Relaxed crystal structures

BaRh2P2 (I4/mmm), relaxed in r2SCAN+rVV10:
{"group": "I4/mmm", "cell": {"a": 3.923, "c": 12.71}, "sites": [["Ba", "2a", 0, 0, 0], ["Rh", "4d", 0, 0.5, 0.25], ["P", "4e", 0, 0, 0.3506]]}

Pd3Sn2P2 (R-3m), relaxed in r2SCAN+rVV10:
{"group": "R-3m", "cell": {"a": 5.701, "c": 13.551}, "sites": [["Pd", "9d", 0.5, 0, 0.5], ["Sn", "3a", 0, 0, 0], ["Sn", "3b", 0, 0, 0.5], ["P", "6c", 0, 0, 0.2934]]}

BaRh4P4 (Cmmm), relaxed in r2SCAN+rVV10:
{"group": "Cmmm", "cell": {"a": 5.462, "b": 12.983, "c": 5.461}, "sites": [["Ba", "2a", 0, 0, 0], ["Rh", "8m", 0.25, 0.25, 0.2501], ["P", "4i", 0, 0.3487, 0], ["P", "4j", 0, 0.1511, 0.5]]}

BaRh4P4 (C2/m), no spin, relaxed in r2SCAN+rVV10:
{"group": "C2/m", "cell": {"a": 16.942, "b": 3.906, "c": 15.489, "beta": 136.22}, "sites": [["Ba", "4i", 0.0062, 0, 0.1292], ["Rh", "4i", 0.2788, 0, 0.2111], ["Rh", "4i", 0.2742, 0, 0.4551], ["Rh", "4i", 0.2025, 0, 0.6507], ["Rh", "4i", 0.2415, 0, 0.9311], ["P", "4i", 0.6708, 0, 0.1335], ["P", "4i", 0.669, 0, 0.3609], ["P", "4i", 0.5981, 0, 0.568], ["P", "4i", 0.6345, 0, 0.853]]}

BaRh3P3 (Fmmm), relaxed in r2SCAN+rVV10:
{"group": "Fmmm", "cell": {"a": 5.478, "b": 16.485, "c": 12.954}, "sites": [["Ba", "8h", 0, 0.3469, 0], ["Rh", "8f", 0.25, 0.25, 0.25], ["Rh", "16k", 0.25, 0.0838, 0.25], ["P", "8i", 0, 0, 0.3469], ["P", "16m", 0, 0.1668, 0.1502]]}

BaPd4P4 (I4/mmm), no spin, relaxed in r2SCAN+rVV10:
{"group": "I4/mmm", "cell": {"a": 5.923, "c": 9.85}, "sites": [["Ba", "2a", 0, 0, 0], ["Pd", "8f", 0.25, 0.25, 0.25], ["P", "8g", 0, 0.5, 0.1142]]}

KPd2P2 (P4/mmm), no spin, relaxed in r2SCAN+rVV10:
{"group": "P4/mmm", "cell": {"a": 4.212, "c": 4.92}, "sites": [["K", "1a", 0, 0, 0], ["Pd", "2e", 0, 0.5, 0.5], ["P", "2h", 0.5, 0.5, 0.2306]]}

Na2BaSn (P63/mmc), relaxed in r2SCAN+rVV10:
{"group": "P6_3/mmc", "cell": {"a": 5.927, "c": 9.784}, "sites": [["Ba", "2b", 0, 0, 0.25], ["Sn", "2c", "1/3", "2/3", 0.25], ["Na", "4f", "1/3", "2/3", 0.5724]]}

BaRu2P2 (I4/mmm), relaxed in r2SCAN+rVV10:
{"group": "I4/mmm", "cell": {"a": 4.025, "c": 12.125}, "sites": [["Ba", "2a", 0, 0, 0], ["Ru", "4d", 0, 0.5, 0.25], ["P", "4e", 0, 0, 0.3433]]}

BaRu4P4 (Cmmm), relaxed in r2SCAN+rVV10:
{"group": "Cmmm", "cell": {"a": 5.645, "b": 12.143, "c": 5.648}, "sites": [["Ba", "2a", 0, 0, 0], ["Ru", "8m", 0.25, 0.25, 0.2504], ["P", "4i", 0, 0.3427, 0], ["P", "4j", 0, 0.1574, 0.5]]}

BaPd3SnP2 (R-3m), no spin, relaxed in r2SCAN+rVV10:
{"group": "R-3m", "cell": {"a": 5.466, "c": 18.751}, "sites": [["Pd", "9d", 0.5, 0, 0.5], ["Ba", "3a", 0, 0, 0], ["Sn", "3b", 0, 0, 0.5], ["P", "6c", 0, 0, 0.2629]]}

BaRh4P4 (Cmmm), relaxed in r2SCAN:
{"group": "Cmmm", "cell": {"a": 5.48, "b": 13.161, "c": 5.478}, "sites": [["Ba", "2a", 0, 0, 0], ["Rh", "8m", 0.25, 0.25, 0.25], ["P", "4i", 0, 0.347, 0], ["P", "4j", 0, 0.1529, 0.5]]}

BaRh4P4 (P4/mmm), relaxed in r2SCAN+rVV10:
{"group": "P4/mmm", "cell": {"a": 3.903, "c": 11.112}, "sites": [["Ba", "1a", 0, 0, 0], ["Rh", "4i", 0, 0.5, 0.2864], ["P", "2h", 0.5, 0.5, 0.172], ["P", "2g", 0, 0, 0.3985]]}

BaRh3P3 (Fmmm), relaxed in PBEsol:
{"group": "Fmmm", "cell": {"a": 5.464, "b": 16.436, "c": 12.768}, "sites": [["Ba", "8h", 0, 0.3462, 0], ["Rh", "8f", 0.25, 0.25, 0.25], ["Rh", "16k", 0.25, 0.0838, 0.25], ["P", "8i", 0, 0, 0.3485], ["P", "16m", 0, 0.1668, 0.1486]]}
